Relaxed structures from a DFT study of the stacking fault on (0 0 1) with displacement vector 1/4[1 1 0] in C54 TiSi2

They can include metastable forms and reference structures, such as a clean host or a free molecule. Learned potentials proposed many of the starting structures, and made any amorphous part.

The faulted cell (40 Si and 20 Ti atoms), relaxed in r2SCAN:
60
Lattice="4.7576 0 0.0002 -2.3574 4.1324 -0.0001 0.0018 0.0004 42.7834" pbc="T T T"
Ti -0.589 1.033 1.062
Si 1.768 2.425 1.067
Si -0.546 3.773 1.067
Ti 1.79 1.033 3.199
Si -0.612 2.424 3.194
Si 1.834 3.774 3.194
Si 0.556 0.359 5.331
Si 3.023 1.706 5.331
Ti 0.611 3.098 5.312
Si 2.937 0.341 7.47
Si 0.642 1.724 7.47
Ti 2.99 3.098 7.481
Ti 4.168 1.032 9.595
Si 1.772 2.36 9.621
Si -0.55 3.838 9.621
Si 0.573 0.296 11.771
Si 3.009 1.773 11.771
Ti 0.612 3.101 11.797
Ti 1.791 1.035 13.911
Si -0.619 2.41 13.922
Si 1.844 3.793 13.922
Ti -0.587 1.035 16.079
Si 1.757 2.428 16.06
Si -0.532 3.774 16.06
Si 2.947 0.359 18.198
Si 0.635 1.709 18.197
Ti -1.766 3.1 18.192
Si 0.57 0.36 20.325
Si 3.013 1.707 20.325
Ti 0.613 3.1 20.33
Ti 1.791 1.033 22.454
Si -0.61 2.426 22.459
Si 1.834 3.773 22.458
Ti -0.588 1.033 24.591
Si 1.769 2.424 24.586
Si -0.544 3.774 24.586
Si 2.936 0.359 26.723
Si 0.646 1.706 26.723
Ti -1.766 3.099 26.704
Si 0.56 0.341 28.861
Si 3.023 1.724 28.861
Ti 0.613 3.098 28.873
Ti 1.792 1.032 30.987
Si -0.605 2.36 31.012
Si 1.831 3.837 31.012
Si 2.954 0.296 33.163
Si 0.632 1.773 33.163
Ti -1.764 3.101 33.188
Ti -0.586 1.035 35.302
Si 1.761 2.41 35.314
Si -0.533 3.793 35.314
Ti 1.793 1.035 37.471
Si -0.62 2.428 37.452
Si 1.848 3.774 37.452
Si 0.57 0.36 39.589
Si 3.016 1.71 39.589
Ti 0.614 3.101 39.584
Si 2.95 0.361 41.717
Si 0.636 1.708 41.716
Ti -1.765 3.1 41.721
